Relaxed structures: BaMgAg2V2O8

In BaMgAg2V2O8, every V atom was replaced by As or Nb. Each began in the structure of BaMgAg2V2O8, and the atoms and the lattice relaxed within its symmetry.

BaMgAg2As2O8 (P-3), relaxed in PBEsol (VASP):
{"group": "P-3", "cell": {"a": 5.448, "c": 7.317}, "sites": [["Ag", "2d", "1/3", "2/3", 0.3172], ["As", "2d", "1/3", "2/3", 0.7521], ["Ba", "1a", 0, 0, 0], ["Mg", "1b", 0, 0, 0.5], ["O", "2d", "1/3", "2/3", 0.9835], ["O", "6g", 0.0858, 0.3322, 0.6771]]}

BaMgAg2Nb2O8 (P-3), relaxed in PBEsol (VASP):
{"group": "P-3", "cell": {"a": 5.64, "c": 7.27}, "sites": [["Ag", "2d", "1/3", "2/3", 0.3101], ["Ba", "1a", 0, 0, 0], ["Mg", "1b", 0, 0, 0.5], ["Nb", "2d", "1/3", "2/3", 0.7398], ["O", "2d", "1/3", "2/3", 0.9889], ["O", "6g", 0.0577, 0.3137, 0.6758]]}

BaMgAg2Nb2O8 (P-3), relaxed in r2SCAN (VASP):
{"group": "P-3", "cell": {"a": 5.681, "c": 7.314}, "sites": [["Ag", "2d", "1/3", "2/3", 0.3135], ["Ba", "1a", 0, 0, 0], ["Mg", "1b", 0, 0, 0.5], ["Nb", "2d", "1/3", "2/3", 0.742], ["O", "2d", "1/3", "2/3", 0.9902], ["O", "6g", 0.0655, 0.3163, 0.6742]]}

BaMgAg2As2O8 (P-3), held on the lattice of BaMgAg2V2O8, relaxed in HSE06 (VASP):
{"group": "P-3", "cell": {"a": 5.518, "c": 7.265}, "sites": [["Ag", "2d", "1/3", "2/3", 0.3179], ["As", "2d", "1/3", "2/3", 0.7521], ["Ba", "1a", 0, 0, 0], ["Mg", "1b", 0, 0, 0.5], ["O", "2d", "1/3", "2/3", 0.9822], ["O", "6g", 0.1, 0.3388, 0.6764]]}

BaMgAg2As2O8 (P-3), held on the lattice of BaMgAg2V2O8, relaxed in PBEsol (VASP):
{"group": "P-3", "cell": {"a": 5.466, "c": 7.196}, "sites": [["Ag", "2d", "1/3", "2/3", 0.3223], ["As", "2d", "1/3", "2/3", 0.7533], ["Ba", "1a", 0, 0, 0], ["Mg", "1b", 0, 0, 0.5], ["O", "2d", "1/3", "2/3", 0.9883], ["O", "6g", 0.0869, 0.3331, 0.6773]]}

BaMgAg2As2O8 (P-3), held on the lattice of BaMgAg2V2O8, relaxed in r2SCAN (VASP):
{"group": "P-3", "cell": {"a": 5.51, "c": 7.211}, "sites": [["Ag", "2d", "1/3", "2/3", 0.3223], ["As", "2d", "1/3", "2/3", 0.7526], ["Ba", "1a", 0, 0, 0], ["Mg", "1b", 0, 0, 0.5], ["O", "2d", "1/3", "2/3", 0.9856], ["O", "6g", 0.0984, 0.3372, 0.6758]]}
